Relaxed structures: I-42d SiO2(110) on P21/c TaON(100)

1 cell of SiO2(110) on 1 of TaON(100), with [1-1-1] along [010]; the film is strained by +4.8% and −1.5% in the plane and −0.4% along its normal. The learned potential PET-MAD placed the film on the substrate, for up to three pairs of terminations. DFT then relaxed up to 6 Å on each side of the interface, with the rest of the substrate held and the rest of the film rigid, and the same atoms of each slab alone.

The interface (16 N, 38 O, 11 Si and 16 Ta atoms), relaxed in r2SCAN+rVV10:
81
Lattice="5.0313 0 0 0 5.1739 0 0 0 51.2" pbc="T T F"
O 1.169 0.209 6.616
O 1.349 2.797 6.616
Ta 2.157 1.401 7.758
Ta 0.357 3.987 7.761
N 3.767 0.172 8.349
N 3.779 2.757 8.351
N 1.295 0.059 9.103
N 1.22 2.645 9.104
Ta 4.754 1.399 9.718
Ta 2.793 3.986 9.716
O 3.395 2.288 10.844
O 4.152 4.875 10.843
O 0.858 1.373 11.496
O 1.659 3.96 11.495
Ta 2.291 2.242 12.6
Ta 0.225 4.829 12.6
N 3.742 0.995 13.331
N 3.805 3.582 13.331
N 1.29 0.886 13.891
N 1.226 3.473 13.891
Ta 4.807 2.226 14.622
Ta 2.74 4.813 14.622
O 4.168 0.496 15.746
O 3.379 3.083 15.746
O 0.864 2.208 16.364
O 1.652 4.795 16.364
Ta 0.225 0.478 17.488
Ta 2.291 3.065 17.488
N 3.742 1.818 18.219
N 3.805 4.405 18.219
N 1.29 1.709 18.779
N 1.226 4.296 18.779
Ta 2.74 0.463 19.51
Ta 4.807 3.049 19.51
O 4.167 1.327 20.633
O 3.37 3.89 20.626
O 1.643 0.437 21.257
O 0.857 3.035 21.256
Ta 0.258 1.319 22.383
Ta 2.293 3.879 22.373
N 3.821 0.047 23.014
N 3.729 2.624 23.133
N 1.308 2.552 23.662
N 1.274 5.14 23.731
Ta 4.758 3.948 24.301
Ta 2.773 1.274 24.482
O 4.335 2.235 25.54
O 3.659 4.859 25.508
O 1.774 1.542 26.127
Si 0.38 2.007 26.772
O 0.485 3.505 27.378
O 4.969 0.918 27.87
Si 0.44 4.679 28.491
O 1.937 4.809 29.069
O 4.458 4.323 29.689
Si 2.948 4.394 30.253
O 2.59 2.921 30.817
O 2.814 0.329 31.418
Si 2.967 1.842 31.962
O 4.49 2.065 32.446
O 1.974 2.063 33.215
Si 0.451 1.841 33.7
O 0.172 0.344 34.244
O 0.179 2.931 34.861
Si 0.451 4.429 35.404
O 1.974 4.652 35.888
O 4.489 4.65 36.657
Si 2.966 4.428 37.142
O 2.688 2.931 37.686
O 2.695 0.344 38.303
Si 2.967 1.842 38.846
O 4.49 2.065 39.331
O 1.978 2.082 40.104
Si 0.45 1.914 40.594
O 0.185 0.478 41.269
O 0.141 3.062 41.679
Si 0.436 4.497 42.354
O 1.96 4.628 42.873
O 4.426 4.596 43.589
Si 3.022 3.841 43.791
O 2.731 2.585 44.578

The strained slab of I-42d SiO2(110) alone (22 O and 11 Si atoms), relaxed in r2SCAN+rVV10:
33
Lattice="5.0313 0 0 0 5.1739 0 0 0 32" pbc="T T F"
O 2.273 1.94 6.91
Si 0.969 2.138 7.647
O 0.262 3.532 8.001
O 0.138 0.99 8.407
Si 0.456 4.725 9.07
O 1.975 4.708 9.61
O 4.498 4.508 10.325
Si 2.973 4.42 10.837
O 2.661 2.937 11.402
O 2.75 0.348 11.998
Si 2.975 1.847 12.553
O 4.498 2.07 13.037
O 1.982 2.068 13.806
Si 0.459 1.846 14.291
O 0.181 0.35 14.835
O 0.188 2.936 15.452
Si 0.46 4.434 15.995
O 1.983 4.657 16.479
O 4.498 4.655 17.248
Si 2.975 4.433 17.733
O 2.697 2.937 18.277
O 2.703 0.349 18.894
Si 2.975 1.847 19.437
O 4.498 2.07 19.921
O 1.987 2.088 20.695
Si 0.459 1.919 21.185
O 0.194 0.483 21.86
O 0.15 3.068 22.27
Si 0.445 4.503 22.945
O 1.969 4.633 23.464
O 4.434 4.601 24.18
Si 3.031 3.846 24.382
O 2.74 2.59 25.168
